Relaxed structures: I4/mmm SnF4(001) on I4/m Ba2CaWO6(001)

2 cells of SnF4(001) on 1 of Ba2CaWO6(001), with [1-10] along [100]; the film is strained by +3.1% and +3.1% in the plane and −0.4% along its normal. The learned potential PET-MAD placed the film on the substrate, for up to three pairs of terminations. DFT then relaxed up to 6 Å on each side of the interface, with the rest of the substrate held and the rest of the film rigid, and the same atoms of each slab alone.

The interface (10 Ba, 5 Ca, 40 F, 30 O, 10 Sn and 5 W atoms), relaxed in r2SCAN+rVV10:
100
Lattice="5.9248 0 0 0 5.9248 0 0 0 56" pbc="T T F"
Ca 2.965 2.96 7.602
O 1.341 1.306 7.772
O 4.62 1.337 7.781
O 1.31 4.583 7.788
O 4.59 4.616 7.789
W 0.003 0 7.99
O 0.006 0.006 9.796
Ba 2.967 0 9.767
Ba 0.004 2.962 9.764
O 2.962 2.955 9.954
O 4.269 1.552 11.918
O 1.556 1.654 11.917
W 2.962 2.96 11.89
O 4.37 4.267 11.909
O 1.655 4.366 11.912
Ca 0 5.922 11.996
O 2.962 2.962 13.838
Ba 2.962 0 14.012
Ba 0 2.962 14.012
O 0 0 14.186
W 0 0 16.108
O 1.396 1.32 16.108
O 4.605 1.396 16.108
Ca 2.962 2.962 16.108
O 1.32 4.529 16.108
O 4.529 4.605 16.108
O 0 0 18.029
Ba 2.962 0 18.203
Ba 0 2.962 18.203
O 2.962 2.962 18.377
Ca 0 0 20.299
O 1.566 1.643 20.299
O 4.282 1.566 20.299
W 2.962 2.962 20.299
O 4.359 4.282 20.299
O 1.643 4.359 20.299
O 2.951 2.953 22.22
Ba 2.958 0.001 22.375
Ba 5.923 2.968 22.378
O 0.08 0.016 22.582
O 4.434 4.708 24.406
O 4.735 1.494 24.47
Ca 2.965 2.939 24.524
O 1.207 4.399 24.53
W 0.013 5.914 24.524
O 1.523 1.178 24.582
O 5.837 5.876 26.425
Ba 5.846 2.963 26.521
Ba 3.011 5.802 26.522
O 3.237 3.189 26.756
F 3.15 0.156 29.249
F 0.216 3.096 29.249
F 1.682 1.625 31.076
F 4.649 1.626 31.065
F 1.683 4.593 31.067
F 4.65 4.593 31.058
Sn 3.167 0.148 31.168
Sn 0.205 3.11 31.168
F 0.205 0.148 33.048
F 3.166 3.109 33.047
F 3.172 0.144 33.058
F 0.2 3.114 33.057
Sn 0.205 0.147 34.943
F 1.686 1.628 34.942
F 4.648 1.628 34.942
Sn 3.168 3.11 34.943
F 1.686 4.59 34.942
F 4.648 4.59 34.942
F 0.204 0.146 36.834
F 3.166 0.146 36.839
F 0.204 3.109 36.839
F 3.167 3.108 36.834
Sn 3.168 0.147 38.73
F 1.686 1.628 38.73
F 4.648 1.628 38.73
Sn 0.205 3.11 38.73
F 1.686 4.59 38.73
F 4.648 4.59 38.73
F 0.204 0.146 40.627
F 3.167 0.146 40.622
F 0.204 3.108 40.622
F 3.166 3.109 40.627
Sn 0.205 0.147 42.518
F 1.686 1.628 42.517
F 4.648 1.628 42.517
Sn 3.168 3.11 42.518
F 1.686 4.59 42.517
F 4.648 4.59 42.517
F 0.2 0.146 44.402
F 3.162 3.109 44.402
F 3.163 0.142 44.551
F 0.201 3.105 44.551
Sn 3.169 0.139 46.435
F 1.688 1.624 46.446
F 4.649 1.623 46.446
Sn 0.206 3.101 46.435
F 1.686 4.585 46.446
F 4.651 4.586 46.446
F 3.165 0.138 48.307
F 0.202 3.101 48.307

The strained slab of I4/mmm SnF4(001) alone (40 F and 10 Sn atoms), relaxed in r2SCAN+rVV10:
50
Lattice="5.9248 0 0 0 5.9248 0 0 0 33.6" pbc="T T F"
F 3.17 0.145 7.269
F 0.208 3.108 7.269
Sn 3.172 0.144 9.136
F 1.692 1.627 9.122
F 4.654 1.625 9.122
Sn 0.21 3.107 9.136
F 1.691 4.587 9.121
F 4.654 4.589 9.121
F 3.171 0.146 11.018
F 0.209 3.108 11.018
F 0.21 0.148 11.129
F 3.172 3.11 11.129
Sn 0.211 0.148 13.011
F 1.691 1.629 13.01
F 4.654 1.629 13.01
Sn 3.173 3.11 13.011
F 1.691 4.591 13.01
F 4.654 4.591 13.01
F 0.21 0.147 14.902
F 3.171 0.147 14.907
F 0.209 3.109 14.907
F 3.172 3.109 14.902
Sn 3.173 0.148 16.799
F 1.691 1.629 16.798
F 4.654 1.629 16.798
Sn 0.211 3.11 16.799
F 1.691 4.591 16.798
F 4.654 4.591 16.798
F 0.209 0.147 18.695
F 3.172 0.147 18.69
F 0.21 3.109 18.69
F 3.171 3.109 18.695
Sn 0.211 0.148 20.587
F 1.691 1.629 20.586
F 4.654 1.629 20.586
Sn 3.173 3.11 20.587
F 1.691 4.591 20.586
F 4.654 4.591 20.586
F 0.205 0.147 22.471
F 3.168 3.109 22.471
F 3.169 0.143 22.619
F 0.206 3.106 22.619
Sn 3.174 0.139 24.503
F 1.694 1.624 24.514
F 4.654 1.623 24.515
Sn 0.212 3.102 24.503
F 1.692 4.586 24.515
F 4.656 4.587 24.514
F 3.17 0.139 26.376
F 0.208 3.101 26.376

The interface (10 Ba, 5 Ca, 40 F, 30 O, 10 Sn and 5 W atoms), relaxed in r2SCAN+rVV10:
100
Lattice="5.9248 0 0 0 5.9248 0 0 0 53.76" pbc="T T F"
O 0.256 5.586 6.625
Ba 5.882 3.109 6.915
Ba 2.755 5.875 6.926
O 2.94 3.073 6.976
O 4.086 1.411 8.829
O 1.399 1.8 8.844
Ca 5.881 0.01 8.852
W 2.94 2.955 8.891
O 4.487 4.112 8.957
O 1.785 4.493 9.011
O 2.956 2.867 10.821
Ba 2.966 0.006 11.045
Ba 0.012 2.97 11.038
O 5.916 0.013 11.182
W 0 0 13.102
O 1.396 1.32 13.102
O 4.605 1.396 13.102
Ca 2.962 2.962 13.102
O 1.32 4.529 13.102
O 4.529 4.605 13.102
O 0 0 15.023
Ba 2.962 0 15.197
Ba 0 2.962 15.197
O 2.962 2.962 15.371
Ca 0 0 17.293
O 1.566 1.643 17.293
O 4.282 1.566 17.293
W 2.962 2.962 17.293
O 4.359 4.282 17.293
O 1.643 4.359 17.293
O 2.962 2.962 19.214
Ba 2.962 0 19.388
Ba 0 2.962 19.388
O 0 0 19.562
Ca 2.962 2.964 21.419
W 0 0.001 21.508
O 1.493 1.215 21.486
O 4.711 1.494 21.487
O 1.214 4.433 21.488
O 4.432 4.712 21.488
O 0.001 0.003 23.437
Ba 2.963 0.003 23.625
Ba 0.001 2.965 23.625
O 2.963 2.964 23.64
W 2.963 2.966 25.452
O 4.274 1.625 25.606
O 1.622 1.656 25.607
O 1.653 4.308 25.604
O 4.305 4.277 25.604
Ca 0.001 0.004 25.827
F 2.97 2.983 27.986
F 0.013 0.026 28.101
F 1.49 1.503 29.866
F 4.46 1.504 29.865
Sn 2.974 2.988 29.897
F 1.49 4.473 29.865
F 4.459 4.473 29.861
Sn 0.012 0.026 30.001
F 2.976 0.029 31.834
F 0.013 2.992 31.834
F 2.976 2.991 31.786
F 0.012 0.028 31.885
Sn 2.977 0.03 33.728
F 1.495 1.51 33.727
F 4.457 1.51 33.727
Sn 0.014 2.992 33.728
F 1.495 4.473 33.727
F 4.457 4.473 33.727
F 0.013 0.029 35.624
F 2.976 0.028 35.619
F 0.013 2.991 35.619
F 2.975 2.991 35.624
Sn 0.014 0.03 37.516
F 1.495 1.51 37.515
F 4.457 1.51 37.515
Sn 2.977 2.992 37.516
F 1.495 4.473 37.515
F 4.457 4.473 37.515
F 0.013 0.028 39.407
F 2.975 0.029 39.412
F 0.013 2.991 39.412
F 2.976 2.991 39.407
Sn 2.977 0.03 41.304
F 1.495 1.51 41.303
F 4.457 1.51 41.303
Sn 0.014 2.992 41.304
F 1.495 4.473 41.303
F 4.457 4.473 41.303
F 2.971 0.029 43.188
F 0.009 2.991 43.188
F 0.01 0.025 43.336
F 2.972 2.987 43.336
Sn 0.016 0.021 45.22
F 1.496 1.505 45.232
F 4.46 1.506 45.231
Sn 2.978 2.983 45.22
F 1.497 4.468 45.231
F 4.458 4.468 45.232
F 0.011 0.021 47.093
F 2.974 2.983 47.093
